Relaxed structures: monolayer TiS3 on Mo(100)

The learned potential PET-MAD placed the sheet on the contact. DFT then relaxed the sheet and the contact's outer planes.

The sheet on a slab of the contact (Mo70S36Ti12), relaxed in r2SCAN+rVV10:
118
Lattice="0 10.012 0 -10.2032 0 0 0 0 30.9352" pbc="T T F"
Mo 0 0 6.943
Mo -7.142 1.001 6.943
Mo -4.081 2.002 6.943
Mo -1.02 3.004 6.943
Mo -8.162 4.005 6.943
Mo -5.102 5.006 6.943
Mo -2.041 6.007 6.943
Mo -9.183 7.008 6.943
Mo -6.122 8.01 6.943
Mo -3.061 9.011 6.943
Mo -5.102 0 8.27
Mo -2.041 1.001 8.27
Mo -9.183 2.002 8.27
Mo -6.122 3.004 8.27
Mo -3.061 4.005 8.27
Mo 0 5.006 8.27
Mo -7.142 6.007 8.27
Mo -4.081 7.008 8.27
Mo -1.02 8.01 8.27
Mo -8.162 9.011 8.27
Mo 0 0 9.897
Mo -7.142 1.001 9.897
Mo -4.081 2.002 9.897
Mo -1.02 3.004 9.897
Mo -8.162 4.005 9.897
Mo -5.102 5.006 9.897
Mo -2.041 6.007 9.897
Mo -9.183 7.008 9.897
Mo -6.122 8.01 9.897
Mo -3.061 9.011 9.897
Mo -5.102 0 11.412
Mo -2.041 1.001 11.412
Mo -9.183 2.002 11.412
Mo -6.122 3.004 11.412
Mo -3.061 4.005 11.412
Mo 0 5.006 11.412
Mo -7.142 6.007 11.412
Mo -4.081 7.008 11.412
Mo -1.02 8.01 11.412
Mo -8.162 9.011 11.412
Mo 0 0 12.992
Mo -7.142 1.001 12.992
Mo -4.081 2.002 12.992
Mo -1.02 3.004 12.992
Mo -8.162 4.005 12.992
Mo -5.102 5.006 12.992
Mo -2.041 6.007 12.992
Mo -9.183 7.008 12.992
Mo -6.122 8.01 12.992
Mo -3.061 9.011 12.992
Mo -4.12 7.014 14.446
Mo -5.082 0.03 14.49
Mo -1.939 0.955 14.513
Mo -9.136 2.037 14.476
Mo -6.074 3.019 14.513
Mo -3.057 3.989 14.532
Mo -0.009 4.968 14.477
Mo -1.062 7.949 14.473
Mo -8.241 9.032 14.471
Mo -7.194 6.002 14.551
Mo -7.089 0.978 16.108
Mo -3.766 1.962 16.076
Mo -1.027 3.083 16.145
Mo -9.243 6.846 16.143
Mo -3.172 9.052 16.101
Mo -8.094 4.273 16.185
Mo -4.938 4.942 16.189
Mo -1.986 5.792 16.165
Mo -0.01 9.985 16.155
Mo -6.799 8.414 16.486
S -4.792 7.324 16.702
S -9.156 2.018 16.899
S -1.123 7.977 16.879
S -5.767 2.82 16.974
S -0.133 4.962 17.553
S -2.415 2.488 17.974
S -8.192 7.6 18.109
S -3.494 5.258 18.173
S -6.712 0.098 18.378
S -7.251 4.769 18.508
S -3.426 9.564 18.481
S -0.082 0.006 18.636
Ti -1.966 4.197 19.642
Ti -5.149 4.753 19.812
Ti -8.488 9.247 19.901
Ti -5.122 9.662 20.082
Ti -1.782 9.461 20.174
Ti -8.369 4.434 20.441
S -5.113 2.068 20.649
S -5.215 7.098 20.635
S -1.75 7.072 20.633
S -8.513 2.036 20.679
S -1.726 1.944 20.784
S -8.593 6.936 20.859
S -3.435 4.512 21.523
S -0.238 4.494 21.524
S -10.151 9.506 21.735
S -6.88 9.516 21.716
S -6.621 4.555 21.821
S -3.473 9.579 21.814
Ti -6.811 2.042 22.515
Ti -0.02 2.05 22.524
Ti -3.435 2.051 22.545
Ti -3.459 7.06 22.451
Ti -6.857 7.043 22.6
Ti -0.102 7.033 22.555
S -8.505 1.059 24.027
S -8.518 3.088 24.012
S -1.726 3.067 24.034
S -5.122 6.034 24.038
S -1.822 6.001 23.973
S -1.801 8.032 24.046
S -5.126 8.063 24.036
S -5.123 1.025 24.051
S -1.701 1.037 24.061
S -5.134 3.055 24.051
S -8.607 5.986 24.084
S -8.577 8.016 24.096
